Relaxed crystal structures

V3Cr3Ge2 (R32), relaxed in r2SCAN:
{"group": "R32", "cell": {"a": 6.563, "c": 8.074}, "sites": [["V", "9d", 0.751, 0, 0], ["Cr", "9e", 0.2505, 0, 0.5], ["Ge", "6c", 0, 0, 0.2522]]}

V3Cr3Ge2 (R32), no spin, relaxed in r2SCAN:
{"group": "R32", "cell": {"a": 6.544, "c": 8.032}, "sites": [["V", "9d", 0.7501, 0, 0], ["Cr", "9e", 0.25, 0, 0.5], ["Ge", "6c", 0, 0, 0.2509]]}

V3Cu2 (I4/mmm), relaxed in r2SCAN:
{"group": "I4/mmm", "cell": {"a": 3.024, "c": 13.972}, "sites": [["V", "2a", 0, 0, 0], ["V", "4e", 0, 0, 0.399], ["Cu", "4e", 0, 0, 0.2045]]}
